Relaxed crystal structures

ZnF2 (P42/mnm), relaxed in PBE:
{"group": "P4_2/mnm", "cell": {"a": 4.8, "c": 3.175}, "sites": [["Zn", "2a", 0, 0, 0], ["F", "4f", 0.3043, 0.3043, 0]]}

Ti2Zn (I4/mmm), relaxed in PBE:
{"group": "I4/mmm", "cell": {"a": 3.01, "c": 10.831}, "sites": [["Zn", "2a", 0, 0, 0], ["Ti", "4e", 0, 0, 0.3356]]}

V4Zn5 (I4/mmm), relaxed in PBE:
{"group": "I4/mmm", "cell": {"a": 8.879, "c": 3.196}, "sites": [["Zn", "2a", 0, 0, 0], ["Zn", "8h", 0.33, 0.33, 0], ["V", "8i", 0.3437, 0, 0]]}

Ti2ZnB2 (Cmmm), relaxed in PBE:
{"group": "Cmmm", "cell": {"a": 3.035, "b": 11.407, "c": 3.257}, "sites": [["Zn", "2a", 0, 0, 0], ["Ti", "4j", 0, 0.358, 0.5], ["B", "4i", 0, 0.2128, 0]]}

Ti2ZnB2 (P-6m2), relaxed in PBE:
{"group": "P-6m2", "cell": {"a": 3.007, "c": 7.717}, "sites": [["Zn", "1a", 0, 0, 0], ["Ti", "2h", "1/3", "2/3", 0.297], ["B", "1b", 0, 0, 0.5], ["B", "1f", "2/3", "1/3", 0.5]]}

Ti2AlB2 (P-6m2), relaxed in PBE:
{"group": "P-6m2", "cell": {"a": 3.017, "c": 7.684}, "sites": [["Al", "1a", 0, 0, 0], ["Ti", "2h", "1/3", "2/3", 0.2964], ["B", "1b", 0, 0, 0.5], ["B", "1f", "2/3", "1/3", 0.5]]}

Ti3Zn2B5 (R-3m), relaxed in PBE:
{"group": "R-3m", "cell": {"a": 3.018, "c": 80.736}, "sites": [["Ti", "6c", 0, 0, 0.02], ["Ti", "6c", 0, 0, 0.0601], ["Ti", "6c", 0, 0, 0.0994], ["B", "6c", 0, 0, 0.3333], ["B", "6c", 0, 0, 0.3734], ["B", "6c", 0, 0, 0.2933], ["B", "6c", 0, 0, 0.4135], ["B", "6c", 0, 0, 0.253], ["Zn", "6c", 0, 0, 0.4602], ["Zn", "6c", 0, 0, 0.18]]}

Ti3Zn2B5 (Cmcm), relaxed in PBE:
{"group": "Cmcm", "cell": {"a": 3.24, "b": 41.438, "c": 3.037}, "sites": [["Ti", "4c", 0, 0.4682, 0.25], ["Ti", "4c", 0, 0.5952, 0.25], ["Ti", "4c", 0, 0.3437, 0.25], ["B", "4c", 0, 0.0105, 0.25], ["B", "4c", 0, 0.0527, 0.25], ["B", "4c", 0, 0.9263, 0.25], ["B", "4c", 0, 0.8836, 0.25], ["B", "4c", 0, 0.1375, 0.25], ["Zn", "4c", 0, 0.1954, 0.25], ["Zn", "4c", 0, 0.2696, 0.25]]}

Ti3Zn2B5 (R-3m), relaxed in PBE:
{"group": "R-3m", "cell": {"a": 3.021, "c": 79.922}, "sites": [["Ti", "6c", 0, 0, 0.0202], ["Ti", "6c", 0, 0, 0.0607], ["Ti", "6c", 0, 0, 0.1004], ["B", "6c", 0, 0, 0.3333], ["B", "6c", 0, 0, 0.3738], ["B", "6c", 0, 0, 0.2929], ["B", "6c", 0, 0, 0.4144], ["B", "6c", 0, 0, 0.2523], ["Zn", "6c", 0, 0, 0.2055], ["Zn", "6c", 0, 0, 0.1538]]}

Ti3V2Zn4B10 (R3m), relaxed in PBE:
{"group": "R3m", "cell": {"a": 3.003, "c": 73.513}, "sites": [["V", "3a", 0, 0, 0.0199], ["V", "3a", 0, 0, 0.0606], ["Ti", "3a", 0, 0, 0.103], ["Ti", "3a", 0, 0, 0.1472], ["Ti", "3a", 0, 0, 0.1905], ["B", "3a", 0, 0, 0.3329], ["B", "3a", 0, 0, 0.6655], ["B", "3a", 0, 0, 0.3735], ["B", "3a", 0, 0, 0.7069], ["B", "3a", 0, 0, 0.4148], ["B", "3a", 0, 0, 0.7481], ["B", "3a", 0, 0, 0.4586], ["B", "3a", 0, 0, 0.7919], ["B", "3a", 0, 0, 0.5029], ["B", "3a", 0, 0, 0.836], ["Zn", "3a", 0, 0, 0.887], ["Zn", "3a", 0, 0, 0.2485], ["Zn", "3a", 0, 0, 0.943], ["Zn", "3a", 0, 0, 0.3037]]}

Ti5Zn4B10 (P3m1), relaxed in PBE:
{"group": "P3m1", "cell": {"a": 3.024, "c": 24.631}, "sites": [["Ti", "1a", 0, 0, 0.0642], ["Ti", "1a", 0, 0, 0.1947], ["Ti", "1a", 0, 0, 0.3259], ["Ti", "1a", 0, 0, 0.4572], ["Ti", "1a", 0, 0, 0.5858], ["B", "1b", "1/3", "2/3", -0.0011], ["B", "1c", "2/3", "1/3", -0.0012], ["B", "1b", "1/3", "2/3", 0.1296], ["B", "1c", "2/3", "1/3", 0.1294], ["B", "1b", "1/3", "2/3", 0.2604], ["B", "1c", "2/3", "1/3", 0.2604], ["B", "1b", "1/3", "2/3", 0.3916], ["B", "1c", "2/3", "1/3", 0.3915], ["B", "1b", "1/3", "2/3", 0.5234], ["B", "1c", "2/3", "1/3", 0.523], ["Zn", "1c", "2/3", "1/3", 0.6747], ["Zn", "1a", 0, 0, 0.7589], ["Zn", "1c", "2/3", "1/3", 0.8431], ["Zn", "1a", 0, 0, 0.9288]]}
